Relaxed surfaces of NbO6Li7 (P1)

Miller indices refer to the conventional cell with roughly a = 5.9 Å, b = 5.9 Å, c = 5.9 Å, alpha = 54.1°, beta = 54.1°, gamma = 54.1°. A slab's termination, or an adsorbate's site, needn't be the most stable one. Unless it was free, the lattice is the bulk crystal's, which may come from another functional.

A (111) slab (21 Li, 3 Nb and 18 O atoms), relaxed in r2SCAN with the first 14 atoms held:
42
Lattice="5.3035 0 0 2.636 4.6913 0 0 0 28.5894" pbc="T T F"
Li 1.515 0.088 12.405
Li 4.186 1.701 12.426
Li 6.464 2.871 12.431
O 3.359 0.034 13.038
O 3.08 3.194 13.147
O 5.783 1.384 13.304
Li 2.325 1.58 14.292
Nb 7.536 4.598 14.367
Li 4.698 3.025 14.546
O 4.085 1.341 15.493
O 6.571 3.281 15.477
O 3.848 4.643 15.508
Li 5.913 1.643 16.11
Li 2.913 0.051 16.184
Li 1.468 0.063 7.464
Li 4.061 1.341 7.51
Li 6.976 3.045 7.512
O 3.456 3.074 8.012
O 5.859 4.459 8.058
O 5.87 1.585 8.163
Nb 5.012 3.049 9.338
Li 5.085 0.056 9.377
Li 2.191 1.502 9.514
O 4.066 1.707 10.407
O 6.664 3.16 10.401
O 4.222 4.483 10.419
Li 3.39 0.092 11.153
Li 3.041 3.192 11.21
Li 4.036 1.617 17.499
Li 6.648 3.242 17.517
Li 3.686 4.436 17.526
O 5.874 1.569 18.014
O 2.965 0.053 18.152
O 2.97 2.928 18.286
Nb 2.108 1.463 19.436
Li 4.768 3.148 19.395
Li 7.191 4.574 19.544
O 1.103 0.111 20.431
O 3.727 1.586 20.51
O 6.566 2.868 20.49
Li 5.433 1.546 21.206
Li 3.014 3.239 21.177
